Relaxed structures: amorphous SiO2/HfO2 with an oxide layer of 75% W and 25% Cs

Each slab has the added oxide between SiO2 below and HfO2 above. Learned potentials melted, quenched and relaxed it. DFT then relaxed only its middle, for up to 12 steps.

A slab (Cs2Hf24O115Si24W6), relaxed in r2SCAN:
171
Lattice="10.5 0 0 0 10.5 0 0 0 30" pbc="T T F"
O 6.755 5.609 5.024
O 3.919 6.022 5.014
O 9.316 6.219 5.032
O 10.026 8.776 5.031
O 8.464 3.611 5.199
O 1.366 6.71 5.197
O 8.96 0.891 5.413
Si 8.218 5.173 5.598
Si 10.4 7.28 5.598
O 2.693 2.35 5.711
Si 5.292 5.45 5.698
O 5.055 3.831 5.765
O 0.951 0.298 5.878
Si 9.948 10.167 5.881
Si 2.692 6.386 6.049
Si 8.991 2.382 6.118
O 4.995 1.237 6.406
Si 4.161 2.634 6.383
O 0.071 2.704 6.39
Si 1.38 1.749 6.477
O 3.12 7.67 6.943
O 5.299 9.043 7.017
O 2.547 5.173 7.142
O 5.401 6.365 7.065
O 8.339 5.241 7.217
O 10.437 7.407 7.229
O 9.418 9.768 7.379
Si 5.199 0.071 7.532
O 8.08 2.36 7.471
Si 4.609 7.704 7.6
O 3.86 3.095 7.905
O 1.715 1.569 8.04
O 6.625 0.3 8.239
Si 9.597 8.398 8.229
O 3.906 0.121 8.51
Si 3.162 4.442 8.47
O 8.208 7.57 8.498
Si 7.513 1.552 8.743
Si 8.342 5.941 8.657
Si 2.457 0.482 9.046
O 4.416 5.166 9.234
O 4.482 7.715 9.216
O 7.192 5.151 9.434
O 1.766 9.519 9.39
O 9.738 5.848 9.522
O 8.804 1.12 9.64
O 6.611 2.563 9.679
O 2.099 4.266 9.696
O 9.854 9.014 9.685
Si 4.515 6.439 10.243
Si 7.214 3.883 10.436
O 2.616 1.174 10.505
Si 0.7 8.985 10.542
O 8.765 3.478 10.761
Si 9.238 1.96 10.957
O 3.13 6.242 11.146
Si 9.991 6.213 11.102
Si 2.131 4.924 11.205
O 5.785 6.708 11.185
O 0.523 7.527 11.211
O 0.305 2.014 11.289
Si 1.52 1.04 11.677
O 0.594 5.143 11.676
O 6.593 4.392 11.821
O 8.527 6.295 11.811
O 0.94 10.023 11.775
O 8.506 1.233 12.199
Si 6.884 5.995 12.257
O 2.766 3.947 12.363
O 7.009 9.387 12.816
O 2.208 1.459 13.077
Cs 4.14 8.917 13.188
W 7.314 0.472 13.395
O 5.769 1.234 13.436
Si 2.459 2.976 13.604
O 6.517 6.355 13.716
O 8.748 2.952 14.331
O 1.06 3.418 14.349
O 3.596 3.001 14.767
O 1.699 8.39 14.877
O 7.992 0.298 15.077
W 10.087 2.991 15.38
Cs 4.965 5.883 15.942
O 3.855 0.428 16.038
O 10.015 6.853 16.008
O 10.231 1.389 16.066
W 3.762 2.093 16.433
W 0.999 8.153 16.418
O 9.805 4.331 16.591
O 9.818 9.325 16.583
W 8.559 0.144 16.931
O 1.927 6.752 17.148
O 2.201 2.576 17.2
O 7.622 6.394 17.208
O 7.992 1.95 17.305
O 5.216 2.67 17.261
O 7.109 9.702 17.293
W 9.299 5.965 17.425
O 1.734 9.451 17.425
O 10.362 6.901 18.66
O 8.93 0.124 18.785
Hf 7.01 2.73 18.92
O 8.568 4.776 18.852
O 3.365 1.016 18.965
O 3.191 4.477 18.98
O 0.665 4.35 19.122
O 5.98 4.525 19.085
O 6.183 0.925 19.243
O 0.78 1.051 19.231
O 5.705 7.885 19.195
O 8.233 7.896 19.246
Hf 1.942 6.076 19.292
Hf 1.978 2.734 19.353
O 2.698 7.981 19.363
Hf 2.072 9.949 19.366
Hf 7.039 6.249 19.544
Hf 7.099 9.556 19.487
O 8.61 2.566 20.223
Hf 9.777 0.856 20.572
Hf 4.631 1.007 20.615
Hf 4.515 4.423 20.599
Hf 9.771 4.366 20.584
Hf 9.664 7.846 20.669
Hf 4.314 7.953 20.677
O 3.337 6.12 20.849
O 0.599 9.509 20.841
O 3.343 2.705 20.858
O 3.399 9.83 20.901
O 5.889 2.745 20.995
O 8.542 6.089 20.97
O 0.627 6.218 21.002
O 8.545 9.686 21.004
O 0.558 2.709 21.097
O 5.818 6.164 21.127
O 5.841 9.656 21.096
O 4.712 0.919 22.732
O 9.962 0.924 22.73
O 4.716 4.42 22.733
O 9.965 4.425 22.731
O 4.718 7.925 22.735
O 9.969 7.917 22.733
O 1.987 0.919 22.926
O 7.236 0.92 22.929
O 1.99 4.42 22.928
O 7.24 4.421 22.927
O 1.995 7.919 22.926
O 7.243 7.918 22.928
Hf 0.873 2.67 23.213
Hf 6.122 2.671 23.216
Hf 0.875 6.17 23.216
Hf 6.126 6.169 23.217
Hf 0.875 9.668 23.213
Hf 6.123 9.668 23.217
Hf 3.458 0.918 24.315
Hf 8.707 0.92 24.314
Hf 3.458 4.417 24.316
Hf 8.71 4.42 24.316
Hf 3.461 7.918 24.318
Hf 8.712 7.918 24.316
O 2.309 2.667 24.742
O 4.749 2.669 24.685
O 7.559 2.671 24.743
O 10 2.672 24.682
O 2.312 6.17 24.746
O 4.753 6.167 24.686
O 7.563 6.169 24.745
O 10.003 6.169 24.688
O 2.311 9.667 24.742
O 4.753 9.67 24.69
O 7.561 9.668 24.743
O 10.002 9.672 24.681

A slab (Cs2Hf24O115Si24W6), relaxed in r2SCAN:
171
Lattice="10.5 0 0 0 10.5 0 0 0 31" pbc="T T F"
O 10.09 9.16 5.334
O 9.346 1.275 5.418
O 10.116 6.56 5.403
O 9.196 4.045 5.549
O 2.081 8.043 5.643
Si 0.441 7.893 5.915
O 7.469 5.895 6.084
Si 9.2 10.285 6.109
Si 9.087 5.543 6.194
O 4.703 9.292 6.233
O 7.614 9.796 6.206
Si 9.341 2.633 6.338
O 5.853 1.203 6.4
O 4.55 5.86 6.39
Si 3.198 8.731 6.715
Si 6.062 10.117 6.745
O 5.995 3.833 6.861
Si 6.083 5.442 6.857
O 0.166 2.857 7.24
Si 6.465 2.39 7.343
O 8.076 2.392 7.318
O 2.293 9.936 7.309
O 10.027 10.475 7.515
Si 3.392 6.002 7.591
O 0.282 7.858 7.556
O 1.754 5.787 7.658
O 9.614 5.577 7.771
O 3.493 7.612 7.868
Si 1.002 10.329 8.209
O 6.267 6.156 8.3
Si 0.398 6.431 8.367
O 6.15 9.936 8.361
O 3.85 4.76 8.561
O 1.461 1.271 8.79
Si 0.568 2.601 8.783
O 6.029 2.026 8.86
O 1.495 3.749 9.424
Si 6.239 0.557 9.538
O 0.781 9.46 9.537
O 9.713 2.395 9.638
Si 3.015 4.161 9.818
Si 6.4 6.053 9.886
O 0.377 6.58 10.008
O 7.754 0.499 10.165
O 6.464 4.467 10.323
O 7.785 6.663 10.47
O 5.036 0.33 10.568
O 3.733 2.964 10.634
O 5.249 6.968 10.608
Si 8.949 1.465 10.713
O 2.973 5.449 10.77
Si 0.88 9.934 11.075
O 2.4 10.435 11.332
O 10.148 0.529 11.395
O 8.142 2.568 11.633
Si 0.368 6.995 11.639
Si 7.02 3.772 11.707
Si 3.967 10.492 11.755
O 0.714 8.552 11.872
Si 7.9 6.533 12.101
Si 5.133 7.548 12.149
Si 4.142 2.866 12.224
O 4.537 9.055 12.275
O 5.709 3.196 12.446
Si 2.913 5.546 12.374
O 9.437 6.86 12.391
O 7.674 4.984 12.55
O 1.386 6.087 12.567
O 3.97 1.326 12.717
O 6.671 7.428 12.728
O 4.071 6.55 12.889
O 3.204 4.024 12.955
O 2.599 8.961 14.647
Cs 9.02 1.46 14.655
O 8.892 9.063 15.308
O 7.971 4.387 15.661
O 6.725 0.768 16.021
Cs 0.933 4.811 15.991
O 0.849 7.96 16.211
W 2.685 9.17 16.367
O 3.99 0.036 16.556
O 4.061 7.838 16.649
W 9.621 8.227 16.632
O 1.455 0.192 16.677
O 8.823 6.643 16.96
W 5.672 0.318 17.314
W 7.784 4.874 17.301
O 3.435 5.367 17.253
O 9.937 1.772 17.404
O 6.232 6.262 17.408
O 6.481 3.791 17.856
W 4.538 6.516 17.91
O 2.125 2.655 17.952
O 6.151 9.255 18.034
W 0.951 1.309 18.06
O 9.279 4.206 18.052
O 2.277 8.694 18.131
O 9.514 9.245 18.092
O 5.728 1.522 18.567
O 1.003 0.088 19.549
O 4.605 5.256 19.534
O 4.282 7.667 19.471
O 0.524 2.466 19.799
O 7.656 5.06 19.81
O 7.803 2.534 19.897
Hf 5.997 3.541 19.925
O 0.723 5.035 19.911
O 7.626 7.734 19.852
O 4.085 2.744 20.007
O 4.172 10.199 19.961
O 7.688 10.244 20.01
Hf 2.286 3.592 20.128
O 0.617 7.973 20.054
Hf 2.479 8.915 20.09
Hf 9.379 3.766 20.162
Hf 9.269 8.85 20.178
Hf 5.998 9.029 20.173
Hf 4.273 6.223 21.35
Hf 0.635 1.064 21.439
Hf 4.173 1.137 21.389
Hf 7.708 1.155 21.411
Hf 7.613 6.313 21.373
Hf 0.681 6.409 21.372
O 5.942 2.173 21.531
O 2.58 7.385 21.452
O 2.315 2.203 21.606
O 5.845 7.482 21.577
O 9.473 2.234 21.711
O 2.586 4.864 21.728
O 9.35 7.406 21.654
O 5.917 4.86 21.772
O 9.393 4.936 21.817
O 9.568 10.143 21.763
O 2.327 10.157 21.811
O 5.919 10.193 21.861
O 0.685 0.79 23.488
O 4.197 0.784 23.492
O 7.697 0.789 23.49
O 0.68 6.037 23.485
O 4.196 6.034 23.487
O 7.684 6.04 23.488
O 0.686 3.514 23.679
O 4.189 3.508 23.677
O 7.686 3.513 23.681
O 0.691 8.764 23.674
O 4.194 8.761 23.68
O 7.692 8.762 23.685
Hf 2.437 4.627 23.966
Hf 5.938 4.631 23.971
Hf 9.435 4.632 23.969
Hf 2.442 9.88 23.971
Hf 5.944 9.88 23.974
Hf 9.442 9.884 23.972
Hf 0.686 2.047 25.07
Hf 4.19 2.046 25.071
Hf 7.689 2.046 25.071
Hf 0.688 7.297 25.065
Hf 4.191 7.294 25.069
Hf 7.691 7.294 25.073
O 2.439 0.755 25.439
O 5.945 0.756 25.443
O 9.442 0.756 25.445
O 2.438 6.004 25.431
O 5.939 6.005 25.444
O 9.435 6.006 25.441
O 2.438 3.196 25.496
O 5.935 3.197 25.5
O 9.437 3.198 25.498
O 2.439 8.444 25.497
O 5.939 8.446 25.502
O 9.444 8.447 25.498

A slab (Cs2Hf24O115Si24W6), relaxed in r2SCAN:
171
Lattice="10.5 0 0 0 10.5 0 0 0 31" pbc="T T F"
O 8.869 8.301 5.408
O 10.175 5.834 5.529
O 0.759 0.532 5.665
O 0.396 3.266 5.71
O 6.502 7.397 5.655
O 6.655 10.052 5.658
O 6.299 2.237 5.794
O 8.28 4 5.809
O 0.887 8.255 5.969
Si 10.03 7.358 6.095
Si 7.415 8.677 6.052
Si 9.808 4.388 6.203
O 5.803 4.938 6.207
Si 6.811 3.659 6.401
Si 0.844 1.93 6.516
Si 6.358 0.833 6.639
Si 0.954 9.727 6.651
Si 6.037 6.415 6.85
O 2.39 1.992 7.079
O 2.43 9.941 7.319
O 4.859 0.7 7.355
O 7.738 0.859 7.537
O 4.779 7.23 7.492
O 10.222 1.77 7.715
O 9.678 7.114 7.659
O 7.6 8.695 7.694
O 10.159 9.803 7.673
Si 3.263 0.778 7.789
O 9.866 4.404 7.818
O 6.827 3.411 7.997
O 7.197 6.24 8.009
Si 9.21 0.554 8.184
Si 8.287 7.394 8.427
O 2.878 5.903 8.559
O 4.265 3.652 8.816
Si 3.914 7.117 8.835
O 1.584 3.822 9.132
Si 5.819 3.398 9.221
Si 10.491 4.054 9.239
O 3.016 8.388 9.319
O 3.142 0.992 9.399
Si 3.005 4.522 9.374
O 8.93 0.333 9.766
O 5.969 1.952 9.928
O 8.58 7.619 9.988
O 10.039 2.753 10.103
O 6.396 4.492 10.24
O 9.961 5.244 10.22
O 4.742 6.68 10.164
O 0.674 8.183 10.587
Si 2.272 8.454 10.773
Si 2.901 0.915 11.004
O 3.23 4.769 10.961
Si 9.688 7.941 11.151
Si 8.67 0.276 11.362
O 2.402 9.938 11.389
Si 5.87 1.639 11.506
O 1.719 1.949 11.507
Si 0.172 2.46 11.575
Si 3.978 6.087 11.619
O 7.101 0.577 11.803
O 4.341 1.146 11.771
Si 6.474 4.538 11.84
Si 9.561 5.15 11.798
O 2.973 7.405 11.781
O 9.062 9.276 11.87
O 9.647 1.325 12.147
O 8.022 4.824 12.245
O 9.739 6.713 12.241
O 5.451 5.686 12.345
O 6.133 3.011 12.369
O 10.461 3.892 12.393
O 3.206 5.473 13.28
Cs 7.031 8.217 13.907
O 4.272 7.454 14.633
W 3.567 5.644 15.005
Cs 8.187 2.964 15.209
O 4.993 4.752 15.311
O 2.161 9.295 15.524
O 9.084 7.305 15.602
O 2.136 4.638 15.765
O 4.972 9.789 15.828
O 9.627 0.29 16.012
W 3.582 8.525 16.048
O 3.083 6.768 16.631
O 8.161 5.239 17.071
W 8.942 6.766 17.239
O 0.292 6.054 17.45
O 0.464 3.235 17.521
O 7.437 0.033 17.569
W 1.485 4.63 17.562
W 9.278 10.336 17.63
Hf 5.403 10.428 17.715
O 7.455 7.818 17.792
O 10.194 8.72 17.823
O 3.908 8.903 17.911
O 7.183 2.704 18.076
O 4.437 1.466 18.29
O 3.118 4.162 18.276
O 10.021 1.09 18.661
O 1.05 4.655 19.535
O 9.067 6.905 19.5
O 8.806 4.234 19.611
O 5.605 4.321 19.582
O 1.942 7.052 19.592
O 5.65 9.637 19.588
Hf 3.873 2.824 19.708
W 7.176 3.225 19.709
O 5.357 7.102 19.697
O 8.82 9.467 19.735
O 1.888 9.57 19.733
O 1.93 2.107 19.784
Hf 7.2 8.092 19.794
Hf 0.034 2.856 19.903
Hf 0.248 8.208 19.9
Hf 3.584 8.172 19.91
O 5.912 1.98 20.444
O 8.398 1.965 20.505
Hf 1.923 0.472 21.14
Hf 1.869 5.598 21.157
Hf 5.382 5.646 21.167
Hf 8.974 5.583 21.182
Hf 5.343 0.244 21.265
Hf 9.012 0.229 21.263
O 3.695 1.426 21.318
O 7.244 6.768 21.333
O 0.169 1.449 21.413
O 3.62 4.202 21.417
O 3.607 6.724 21.434
O 0.178 6.763 21.439
O 7.164 4.262 21.636
O 0.14 9.423 21.62
O 3.744 9.411 21.582
O 0.075 4.138 21.674
O 7.157 9.68 21.669
O 1.898 0.112 23.299
O 5.402 0.107 23.298
O 8.906 0.111 23.303
O 1.902 5.363 23.311
O 5.404 5.358 23.308
O 8.909 5.36 23.307
O 1.905 2.835 23.507
O 5.401 2.831 23.497
O 8.907 2.834 23.502
O 1.906 8.082 23.499
O 5.407 8.081 23.493
O 8.91 8.083 23.496
Hf 3.655 3.949 23.794
Hf 7.154 3.949 23.788
Hf 0.156 3.952 23.795
Hf 0.157 9.202 23.785
Hf 3.656 9.198 23.779
Hf 7.158 9.198 23.782
Hf 1.903 1.36 24.889
Hf 5.402 1.36 24.884
Hf 8.904 1.363 24.889
Hf 1.907 6.616 24.894
Hf 5.408 6.614 24.889
Hf 8.909 6.614 24.889
O 3.652 0.067 25.25
O 0.154 0.07 25.259
O 7.153 0.067 25.255
O 0.153 2.511 25.321
O 3.656 2.509 25.322
O 7.151 2.509 25.312
O 0.156 5.322 25.269
O 3.656 5.321 25.265
O 7.159 5.318 25.259
O 0.157 7.765 25.317
O 3.659 7.763 25.312
O 7.157 7.761 25.31

A slab (Cs2Hf24O115Si24W6), relaxed in r2SCAN:
171
Lattice="10.5 0 0 0 10.5 0 0 0 31" pbc="T T F"
O 4.819 0.511 5.448
O 2.461 5.691 5.611
O 5.513 8.206 5.6
O 1.726 8.403 5.715
O 7.354 10.024 5.716
O 10.147 10.12 5.688
O 2.208 0.648 5.776
O 3.628 3.132 5.802
O 5.112 5.533 5.788
O 7.657 6.452 5.753
O 10.402 6.494 5.982
Si 5.764 9.775 6.043
Si 3.611 1.467 6.124
Si 3.704 4.766 6.214
Si 6.106 6.777 6.191
Si 1.471 6.856 6.249
Si 1.202 9.896 6.194
Si 8.765 9.824 6.532
Si 8.962 6.721 6.724
O 8.879 8.307 7.128
O 5.441 9.821 7.65
O 8.666 0.412 7.722
O 3.866 1.414 7.725
O 3.632 4.993 7.835
O 6.324 6.992 7.797
O 1.096 9.805 7.799
O 8.414 3.063 7.87
O 1.766 6.825 7.858
O 8.94 5.704 8.003
Si 5.03 0.634 8.541
Si 7.987 1.631 8.519
O 6.371 1.542 8.592
Si 3.048 6.274 8.68
Si 8.961 4.293 8.8
O 4.09 7.516 8.878
O 0.04 3.918 9.16
Si 5.653 7.109 9.279
Si 1.09 10.411 9.3
O 0.653 1.468 9.438
O 2.555 10.185 9.918
O 4.919 0.243 10.092
O 8.31 1.599 10.087
O 2.551 5.758 10.131
O 8.325 4.72 10.159
O 5.925 5.711 10.18
O 6.09 8.339 10.243
Si 0.487 2.832 10.292
O 0.322 9.529 10.442
O 1.908 3.343 10.929
Si 5.186 9.456 11.029
Si 7.109 5.017 11.126
Si 2.097 4.902 11.414
Si 8.341 2.286 11.546
O 9.902 2.774 11.541
W 1.92 9.232 11.56
O 3.827 8.886 11.665
O 7.134 3.462 11.792
O 1.447 7.64 12.014
O 0.688 5.197 12.178
O 7.546 6.151 12.179
O 6.032 10.049 12.278
O 8.147 1.068 12.603
O 3.261 5.032 12.565
O 8.251 8.766 12.762
O 1.673 10.294 12.919
Si 7.45 10.167 13.025
Cs 3.907 1.863 13.148
Si 8.141 7.21 13.247
Si 0.399 5.774 13.66
O 9.644 6.794 13.682
Si 3.26 5.764 14.033
O 4.453 6.862 14.133
O 1.78 6.396 14.3
O 7.119 7.11 14.495
O 7.199 10.259 14.617
O 0.033 4.548 14.694
O 5.963 3.279 15.132
O 3.541 4.653 15.169
Si 5.667 7.095 15.198
Cs 0.46 9.174 15.553
O 4.892 0.666 15.848
O 5.471 8.524 15.923
O 10.232 2.175 16.099
W 5.017 4.072 16.299
O 5.603 5.88 16.283
W 6.613 9.979 16.382
W 10.213 4.588 16.567
O 3.627 2.775 16.833
O 10.139 6.286 16.845
O 7.65 1.154 16.863
O 7.879 9.009 16.981
O 8.645 3.892 17.079
O 2.55 0.154 17.339
W 4.007 1.06 17.408
W 9.208 1.824 17.473
O 0.848 3.957 17.792
O 5.805 3.652 17.868
O 10.095 0.357 18.035
O 5.622 10.406 17.97
O 9.339 2.535 19.223
O 4.19 1.439 19.275
O 9.85 5.45 19.749
O 4.62 5.486 19.708
O 9.854 8.714 19.729
O 1.841 8.775 19.72
O 1.487 1.836 19.799
O 1.844 5.421 19.82
O 7.105 5.455 19.813
O 4.585 8.775 19.794
O 7.062 8.849 19.848
Hf 0.596 10.401 19.842
O 6.798 1.863 19.874
Hf 5.891 3.804 19.93
Hf 0.552 3.746 19.968
Hf 5.779 0.015 20.11
Hf 0.519 7.087 20.182
Hf 5.777 7.138 20.218
O 9.559 0.298 21.102
Hf 3.026 1.805 21.186
Hf 8.34 1.95 21.229
O 4.305 3.444 21.154
Hf 3.237 5.325 21.238
Hf 8.479 8.895 21.25
Hf 8.497 5.377 21.289
Hf 3.194 8.84 21.268
O 4.311 0.171 21.496
O 9.624 3.571 21.472
O 4.354 7.085 21.643
O 9.615 7.122 21.64
O 1.78 0.041 21.65
O 7.11 0.107 21.741
O 1.839 3.611 21.676
O 7.073 3.68 21.696
O 1.836 7.131 21.739
O 7.099 7.133 21.762
O 2.978 1.862 23.374
O 8.231 1.863 23.392
O 2.974 5.361 23.374
O 8.226 5.366 23.392
O 2.979 8.876 23.375
O 8.235 8.872 23.392
O 0.448 1.863 23.579
O 5.705 1.865 23.584
O 0.446 5.362 23.575
O 5.7 5.367 23.578
O 0.451 8.864 23.58
O 5.706 8.868 23.584
Hf 1.566 0.115 23.861
Hf 6.82 0.116 23.878
Hf 1.562 3.613 23.858
Hf 6.816 3.615 23.874
Hf 1.561 7.113 23.857
Hf 6.815 7.116 23.875
Hf 4.225 1.864 24.965
Hf 9.483 1.86 24.975
Hf 4.224 5.364 24.962
Hf 9.48 5.361 24.974
Hf 4.228 8.868 24.963
Hf 9.485 8.863 24.975
O 2.935 0.119 25.336
O 2.931 3.616 25.331
O 8.185 3.614 25.348
O 2.932 7.117 25.326
O 8.185 7.115 25.348
O 0.132 0.112 25.395
O 5.375 0.115 25.397
O 8.189 0.115 25.354
O 0.128 3.612 25.393
O 5.371 3.617 25.392
O 0.128 7.109 25.39
O 5.37 7.115 25.394

A slab (Cs2Hf24O115Si24W6), relaxed in r2SCAN:
171
Lattice="10.5 0 0 0 10.5 0 0 0 31" pbc="T T F"
O 3.032 5.545 5.417
O 3.666 2.724 5.494
O 1.016 7.548 5.452
O 10.329 9.98 5.643
O 8.821 7.913 5.718
O 6.169 8.656 5.842
O 4.324 0.111 5.879
O 1.853 0.997 6.025
O 9.912 2.078 6.139
O 6.963 6.157 6.082
Si 2.386 6.914 6.099
O 3.54 8.05 6.08
Si 10.304 8.427 6.121
Si 3.625 4.202 6.184
Si 3.38 1.358 6.346
Si 7.364 7.682 6.386
Si 4.714 9.126 6.423
Si 0.332 0.782 6.461
O 7.902 3.769 6.571
O 5.187 4.408 6.551
O 10.488 4.592 6.862
Si 6.7 4.818 6.928
Si 9.413 3.357 7.006
O 2.556 3.998 7.407
O 1.871 6.428 7.583
Si 1.29 4.928 7.819
O 10.494 8.426 7.751
O 3.558 1.579 7.953
O 7.48 7.823 7.985
O 4.841 9.188 8.025
O 0.295 0.471 8.064
O 6.757 5.049 8.539
O 9.469 2.91 8.567
Si 10.331 9.633 8.84
O 4.723 3.605 9.167
O 8.77 9.789 9.237
O 0.97 4.373 9.313
Si 4.188 2.035 9.355
Si 7.777 8.518 9.38
Si 5.052 9.671 9.593
O 5.227 0.808 9.658
Si 5.938 4.49 9.786
Si 10.1 3.647 9.922
O 8.516 7.323 10.118
O 6.447 9.03 10.103
O 0.717 9.206 10.086
O 3.169 2.106 10.594
O 9.586 5.003 10.701
O 3.948 9.131 10.664
O 5.564 5.758 10.786
O 6.924 3.845 10.938
O 10.142 2.431 10.993
Si 9.148 6.46 11.294
Cs 2.725 5.598 11.614
Si 0.415 9.005 11.673
Si 6.642 5.171 11.937
O 10.257 7.499 11.919
O 9.956 10.29 12.074
Si 10.404 1.382 12.244
Si 2.999 1.716 12.177
O 7.916 6.103 12.282
O 1.873 9.056 12.31
Si 3.479 9.312 12.264
O 1.477 1.275 12.355
O 3.861 0.384 12.561
O 3.246 3.01 13.068
O 5.9 4.848 13.279
O 4.088 8.301 13.353
O 9.765 1.929 13.61
O 1.764 6.889 13.923
O 7.627 3.151 14.127
O 9.906 4.556 14.239
Si 9.193 3.163 14.516
Si 6.285 3.938 14.58
Cs 6.724 10.173 14.639
O 5.132 2.823 14.654
O 4.098 5.808 14.754
W 3.201 7.294 15.007
W 3.289 3.124 15.101
O 1.925 4.248 15.092
O 2.499 1.524 15.306
Hf 0.588 5.855 15.29
O 9.931 7.537 15.401
O 2.641 9.261 15.495
O 6.47 4.786 15.91
O 7.446 7.372 16.012
O 9.249 2.77 16.126
O 2.154 6.705 16.372
O 4.63 7.655 16.489
W 2.266 0.098 16.707
O 4.613 0.149 16.766
O 3.875 3.353 16.783
W 9 7.143 16.945
O 0.53 0.1 17.004
O 6.552 2.193 16.955
O 10.055 5.627 17.023
Hf 6.06 6.294 17.114
O 8.316 0.407 17.494
W 8.256 2.175 17.594
O 2.807 1.391 17.907
Hf 4.66 9.058 17.939
Hf 4.804 1.841 17.987
O 9.444 8.481 18
O 2.61 9.363 18.132
O 7.811 6.129 18.226
O 6.44 8.298 18.315
O 5.274 5.439 18.803
O 9.482 1.895 19.042
O 7.571 3.328 18.984
Hf 10.021 10.262 18.994
O 5.562 0.281 19.315
O 2.068 3.537 19.438
O 4.712 2.646 19.794
O 1.106 0.873 19.865
O 4.256 8.597 19.898
O 0.609 8.942 20.027
Hf 7.052 5.561 20.126
Hf 6.82 9.221 20.083
Hf 4.037 4.576 20.273
Hf 2.355 9.689 20.252
O 8.524 10.1 20.259
Hf 8.564 2.786 20.744
W 1.746 2.462 20.785
O 6.524 7.354 20.942
O 8.574 4.697 21.002
O 3.347 6.249 21.005
O 3.096 1.033 21.13
O 5.717 4.71 21.335
Hf 5.175 1.213 21.352
O 0.076 2.784 21.384
O 6.885 2.094 21.477
Hf 4.473 7.639 21.708
O 2.903 3.542 21.806
O 5.962 9.851 21.791
O 2.972 8.974 21.991
O 1.163 0.709 23.5
O 4.67 0.711 23.495
O 8.173 0.705 23.504
O 1.159 5.957 23.501
O 4.668 5.956 23.497
O 8.164 5.955 23.5
O 1.163 3.432 23.689
O 4.666 3.435 23.69
O 8.164 3.428 23.69
O 1.167 8.684 23.692
O 4.671 8.686 23.68
O 8.173 8.681 23.692
Hf 2.914 4.552 23.982
Hf 6.417 4.553 23.984
Hf 9.912 4.551 23.982
Hf 2.92 9.804 23.979
Hf 6.424 9.804 23.979
Hf 9.92 9.804 23.99
Hf 1.165 1.968 25.081
Hf 4.667 1.969 25.079
Hf 8.165 1.967 25.085
Hf 1.164 7.218 25.081
Hf 4.667 7.221 25.074
Hf 8.166 7.216 25.082
O 2.921 0.68 25.446
O 6.418 0.68 25.448
O 2.915 5.932 25.447
O 9.92 0.679 25.461
O 2.914 3.12 25.509
O 6.415 3.121 25.514
O 9.914 3.119 25.51
O 6.417 5.93 25.453
O 9.914 5.927 25.453
O 2.92 8.371 25.503
O 6.415 8.372 25.504
O 9.917 8.369 25.517
